Relaxed surfaces of SnMnCoRu (F-43m)

Miller indices refer to the conventional cell with roughly a = 6.1 Å. A slab's termination, or an adsorbate's site, needn't be the most stable one. Unless it was free, the lattice is the bulk crystal's, which may come from another functional.

A (110) slab with H added as an adsorbate (8 Co, 1 H, 8 Mn, 8 Ru and 8 Sn atoms, net moment 0.3 μB), relaxed in RPBE with the first 16 atoms held:
33
Lattice="7.5884 0 0 2.5295 7.175 0 0 0 20.9917" pbc="T T F"
Sn 7.592 0.038 5.691
Sn 5.063 3.625 5.691
Mn 2.557 1.867 6.009
Mn 7.616 5.455 6.009
Ru 5.043 0.912 6.101
Ru 2.513 4.5 6.101
Co 7.559 2.704 6.158
Co 5.03 6.292 6.158
Ru 1.246 0.817 8.06
Mn 6.296 1.771 8.142
Co 3.834 2.686 8.114
Ru 6.305 4.405 8.06
Mn 3.767 5.359 8.142
Co 8.893 6.274 8.114
Sn 1.283 3.556 8.227
Sn 6.342 7.143 8.227
Mn 2.508 1.768 10.332
Sn 5.083 3.558 10.274
Sn 2.55 7.142 10.26
Ru 5.045 0.817 10.422
Co 7.63 2.681 10.375
Ru 2.516 4.401 10.423
Mn 7.578 5.365 10.363
Co 5.099 6.266 10.379
Co 3.741 2.667 12.316
Ru 1.219 0.879 12.428
Ru 6.336 4.49 12.395
Co 8.88 6.289 12.371
Mn 6.335 1.86 12.5
Mn 3.829 5.419 12.529
Sn 3.8 0.02 12.781
Sn 1.283 3.606 12.794
H 2.653 6.837 13.315

A (110) slab with H added as an adsorbate (8 Co, 1 H, 8 Mn, 8 Ru and 8 Sn atoms, net moment 0.4 μB), relaxed in RPBE with the first 16 atoms held:
33
Lattice="7.5884 0 0 2.5295 7.175 0 0 0 20.9917" pbc="T T F"
Sn 7.592 0.038 5.691
Sn 5.063 3.625 5.691
Mn 2.557 1.867 6.009
Mn 7.616 5.455 6.009
Ru 5.043 0.912 6.101
Ru 2.513 4.5 6.101
Co 7.559 2.704 6.158
Co 5.03 6.292 6.158
Ru 1.246 0.817 8.06
Mn 6.296 1.771 8.142
Co 3.834 2.686 8.114
Ru 6.305 4.405 8.06
Mn 3.767 5.359 8.142
Co 8.893 6.274 8.114
Sn 1.283 3.556 8.227
Sn 6.342 7.143 8.227
Mn 2.515 1.77 10.328
Sn 5.083 3.556 10.276
Sn 2.552 7.139 10.262
Ru 5.045 0.82 10.417
Co 7.629 2.676 10.377
Ru 2.514 4.403 10.426
Mn 7.574 5.367 10.358
Co 5.099 6.269 10.377
Co 3.751 2.65 12.316
Ru 1.235 0.861 12.426
Ru 6.34 4.488 12.394
Co 8.859 6.281 12.363
Mn 6.344 1.843 12.516
Mn 3.842 5.411 12.516
Sn 3.81 0.018 12.79
Sn 1.284 3.593 12.788
H 7.369 0.156 13.3

A (110) slab (8 Co, 8 Mn, 8 Ru and 8 Sn atoms), relaxed in RPBE with the first 16 atoms held:
32
Lattice="7.5884 0 0 2.5295 7.175 0 0 0 20.9917" pbc="T T F"
Sn 7.592 0.038 5.691
Sn 5.063 3.625 5.691
Mn 2.557 1.867 6.009
Mn 7.616 5.455 6.009
Ru 5.043 0.912 6.101
Ru 2.513 4.5 6.101
Co 7.559 2.704 6.158
Co 5.03 6.292 6.158
Ru 1.246 0.817 8.06
Mn 6.296 1.771 8.142
Co 3.834 2.686 8.114
Ru 6.305 4.405 8.06
Mn 3.767 5.359 8.142
Co 8.893 6.274 8.114
Sn 1.283 3.556 8.227
Sn 6.342 7.143 8.227
Sn 5.074 3.559 10.266
Mn 7.559 5.36 10.349
Sn 2.547 7.146 10.263
Ru 5.04 0.822 10.432
Mn 2.501 1.773 10.35
Co 7.629 2.688 10.376
Ru 2.506 4.409 10.432
Co 5.096 6.28 10.377
Co 3.759 2.706 12.334
Co 8.819 6.298 12.333
Ru 1.237 0.909 12.393
Ru 6.308 4.507 12.39
Mn 6.347 1.872 12.483
Mn 3.821 5.451 12.483
Sn 3.79 0.042 12.801
Sn 8.853 3.626 12.8
